Relaxed structures from a DFT study of Te on Si's site next to interstitial N in Si (Fd-3m)

They can include metastable forms, forms that only their symmetry keeps from distorting, and reference structures, such as a clean host or a free molecule. Many lattices were held, and may come from another functional. Learned potentials proposed many of the starting structures, and made any amorphous part.

A supercell with the defect (1 N, 63 Si and 1 Te atoms, charge +1), relaxed in r2SCAN:
65
Lattice="10.8884 0 0 0 0 10.8885 0 -10.8885 0" pbc="T T T"
Si 8.826 -7.492 0.678
Si 0.683 -4.739 0.677
Si 6.125 -4.741 0.669
Si 8.817 -2.035 0.665
Si 0.58 -10.299 0.785
Si 6.194 -10.153 0.828
Si 3.487 -7.373 0.762
Si 3.338 -2.115 0.839
Si 7.477 -6.115 2.025
Si 10.192 -3.388 2.021
Si 4.764 -8.83 2.099
Si 10.186 -8.827 2.066
Si 2.012 -6.109 2.06
Si 4.776 -3.451 2.1
Si 2.023 -0.699 2.122
Si 7.532 -0.694 2.102
Si 3.4 -10.21 3.439
Si 8.881 -10.217 3.445
Si 0.686 -7.499 3.422
Si 6.121 -7.466 3.406
Si 3.402 -4.806 3.432
Si 8.857 -4.774 3.379
Si 6.14 -2.063 3.422
Si 0.64 -2.046 3.417
Si 7.496 -8.832 4.732
Si 2.032 -3.413 4.726
Si 2.042 -8.855 4.79
Si 4.751 -6.18 4.774
Si 10.212 -6.123 4.756
Si 7.515 -3.426 4.753
Si 4.785 -0.688 4.763
Si 10.259 -0.668 4.79
Si 6.179 -10.21 6.086
Si 8.844 -7.489 6.105
Si 0.688 -4.762 6.11
Si 6.156 -4.85 6.058
Si 3.411 -2.092 6.071
Si 8.925 -2.072 6.07
Si 0.724 -10.219 6.177
Si 3.403 -7.532 6.165
Si 4.791 -3.507 7.349
Si 7.606 -0.694 7.367
Si 4.823 -8.868 7.479
Si 10.182 -8.849 7.472
Si 2.063 -6.096 7.471
Si 7.497 -6.14 7.484
Si 10.229 -3.411 7.487
Si 2.087 -0.752 7.474
Si 6.193 -2.105 8.546
Si 3.842 -10.643 8.655
Si 0.472 -7.271 8.747
Si 8.841 -10.224 8.841
Si 3.428 -4.743 8.832
Si 8.778 -4.696 8.837
Si 6.142 -7.505 8.85
Si 0.705 -2.057 8.854
N 5.032 -0.973 9.084
Te 2.013 -8.816 10.075
Si 7.48 -8.87 10.212
Si 4.794 -6.103 10.172
Si 10.109 -6.021 10.242
Si 2.071 -3.395 10.215
Si 7.403 -3.32 10.164
Si 10.2 -0.704 10.183
Si 4.552 -0.484 10.67

A supercell with the defect (1 N, 63 Si and 1 Te atoms, charge +1), relaxed in HSE06:
65
Lattice="10.8884 0 0 0 0 10.8885 0 -10.8885 0" pbc="T T T"
Si 8.826 -7.491 0.679
Si 0.683 -4.738 0.677
Si 6.124 -4.741 0.669
Si 8.818 -2.035 0.665
Si 0.581 -10.295 0.782
Si 6.193 -10.153 0.826
Si 3.485 -7.374 0.761
Si 3.337 -2.115 0.839
Si 7.477 -6.114 2.025
Si 10.193 -3.387 2.021
Si 4.765 -8.831 2.099
Si 10.187 -8.825 2.067
Si 2.012 -6.107 2.06
Si 4.776 -3.45 2.1
Si 2.023 -0.697 2.12
Si 7.531 -0.693 2.101
Si 3.401 -10.211 3.439
Si 8.88 -10.216 3.444
Si 0.687 -7.499 3.423
Si 6.121 -7.466 3.406
Si 3.402 -4.806 3.433
Si 8.857 -4.774 3.379
Si 6.14 -2.062 3.422
Si 0.641 -2.045 3.416
Si 7.496 -8.833 4.732
Si 2.031 -3.412 4.726
Si 2.043 -8.854 4.79
Si 4.75 -6.181 4.775
Si 10.212 -6.122 4.757
Si 7.515 -3.426 4.752
Si 4.786 -0.689 4.764
Si 10.259 -0.668 4.789
Si 6.179 -10.21 6.087
Si 8.845 -7.49 6.106
Si 6.156 -4.851 6.057
Si 0.688 -4.762 6.111
Si 3.41 -2.093 6.072
Si 8.925 -2.072 6.07
Si 0.723 -10.218 6.176
Si 3.404 -7.533 6.167
Si 4.791 -3.508 7.349
Si 7.605 -0.694 7.367
Si 4.823 -8.87 7.481
Si 10.184 -8.85 7.472
Si 2.063 -6.097 7.472
Si 7.497 -6.141 7.483
Si 10.229 -3.411 7.487
Si 2.085 -0.752 7.473
Si 6.192 -2.105 8.545
Si 3.843 -10.649 8.654
Si 8.842 -10.223 8.841
Si 0.475 -7.273 8.751
Si 3.428 -4.743 8.832
Si 8.778 -4.698 8.836
Si 6.142 -7.505 8.851
Si 0.703 -2.058 8.854
N 5.028 -0.98 9.084
Te 2.01 -8.811 10.08
Si 7.481 -8.869 10.212
Si 4.794 -6.103 10.172
Si 10.108 -6.021 10.243
Si 2.071 -3.395 10.214
Si 7.405 -3.321 10.164
Si 10.2 -0.702 10.183
Si 4.55 -0.484 10.666

A supercell with the defect (1 N, 63 Si and 1 Te atoms, charge +1), relaxed in PBEsol:
65
Lattice="10.8884 0 0 0 0 10.8885 0 -10.8885 0" pbc="T T T"
Si 8.828 -7.496 0.678
Si 0.686 -4.738 0.679
Si 6.129 -4.746 0.671
Si 8.818 -2.038 0.66
Si 0.591 -10.299 0.779
Si 6.209 -10.15 0.835
Si 3.489 -7.382 0.751
Si 3.335 -2.128 0.848
Si 7.479 -6.12 2.026
Si 10.191 -3.388 2.019
Si 4.76 -8.835 2.095
Si 10.191 -8.828 2.061
Si 2.013 -6.117 2.055
Si 4.781 -3.46 2.104
Si 2.024 -0.701 2.125
Si 7.541 -0.702 2.106
Si 3.401 -10.213 3.44
Si 8.885 -10.216 3.445
Si 0.685 -7.5 3.422
Si 6.113 -7.464 3.403
Si 3.397 -4.811 3.431
Si 8.858 -4.775 3.379
Si 6.139 -2.062 3.423
Si 0.63 -2.041 3.417
Si 7.491 -8.831 4.725
Si 2.026 -3.409 4.719
Si 2.041 -8.856 4.788
Si 4.746 -6.181 4.777
Si 10.213 -6.121 4.757
Si 7.515 -3.425 4.752
Si 4.787 -0.687 4.765
Si 10.258 -0.661 4.799
Si 6.179 -10.209 6.089
Si 8.842 -7.49 6.099
Si 6.158 -4.851 6.057
Si 0.692 -4.763 6.112
Si 3.408 -2.09 6.068
Si 8.925 -2.076 6.072
Si 0.725 -10.216 6.183
Si 3.399 -7.533 6.166
Si 4.786 -3.507 7.346
Si 7.607 -0.692 7.37
Si 4.824 -8.859 7.478
Si 10.179 -8.846 7.471
Si 2.065 -6.098 7.475
Si 7.503 -6.14 7.481
Si 10.232 -3.413 7.488
Si 2.086 -0.753 7.474
Si 6.188 -2.104 8.547
Si 3.838 -10.632 8.651
Si 0.461 -7.262 8.746
Si 8.844 -10.223 8.842
Si 6.146 -7.5 8.849
Si 3.43 -4.742 8.832
Si 8.774 -4.691 8.837
Si 0.703 -2.058 8.854
N 5.023 -0.967 9.1
Te 2.028 -8.83 10.043
Si 7.482 -8.869 10.209
Si 4.797 -6.103 10.17
Si 10.103 -6.014 10.249
Si 2.072 -3.395 10.213
Si 7.395 -3.317 10.163
Si 10.202 -0.702 10.183
Si 4.542 -0.474 10.697

A supercell with the defect (1 N, 63 Si and 1 Te atoms, charge +1), relaxed in RPBE:
65
Lattice="10.8884 0 0 0 0 10.8885 0 -10.8885 0" pbc="T T T"
Si 8.826 -7.494 0.678
Si 0.684 -4.738 0.677
Si 6.128 -4.742 0.669
Si 8.818 -2.037 0.662
Si 0.586 -10.299 0.782
Si 6.202 -10.148 0.834
Si 3.489 -7.377 0.757
Si 3.332 -2.122 0.847
Si 7.477 -6.117 2.025
Si 10.191 -3.388 2.019
Si 4.761 -8.831 2.099
Si 10.188 -8.826 2.063
Si 2.011 -6.113 2.056
Si 4.779 -3.454 2.102
Si 2.021 -0.699 2.126
Si 7.535 -0.699 2.104
Si 3.401 -10.211 3.44
Si 8.883 -10.217 3.443
Si 0.686 -7.5 3.422
Si 6.118 -7.463 3.405
Si 3.4 -4.81 3.43
Si 8.858 -4.775 3.378
Si 6.139 -2.062 3.423
Si 0.635 -2.046 3.417
Si 7.494 -8.832 4.727
Si 2.03 -3.412 4.723
Si 2.041 -8.855 4.79
Si 4.747 -6.18 4.776
Si 10.213 -6.122 4.756
Si 7.515 -3.426 4.753
Si 4.786 -0.687 4.765
Si 10.258 -0.665 4.793
Si 6.178 -10.208 6.088
Si 8.843 -7.49 6.101
Si 6.158 -4.851 6.057
Si 0.69 -4.762 6.11
Si 3.41 -2.09 6.07
Si 8.925 -2.075 6.07
Si 0.723 -10.217 6.179
Si 3.4 -7.53 6.166
Si 4.788 -3.509 7.348
Si 7.608 -0.692 7.368
Si 4.822 -8.861 7.478
Si 10.18 -8.848 7.47
Si 2.064 -6.096 7.474
Si 7.5 -6.141 7.482
Si 10.231 -3.413 7.488
Si 2.082 -0.752 7.473
Si 6.198 -2.111 8.547
Si 3.835 -10.634 8.653
Si 0.466 -7.266 8.745
Si 8.843 -10.223 8.841
Si 3.429 -4.742 8.833
Si 8.779 -4.697 8.836
Si 6.145 -7.502 8.85
Si 0.703 -2.058 8.854
N 5.028 -0.973 9.096
Te 2.029 -8.83 10.051
Si 7.481 -8.87 10.211
Si 4.796 -6.102 10.172
Si 10.106 -6.019 10.247
Si 2.071 -3.395 10.214
Si 7.405 -3.322 10.164
Si 10.201 -0.703 10.183
Si 4.539 -0.471 10.691
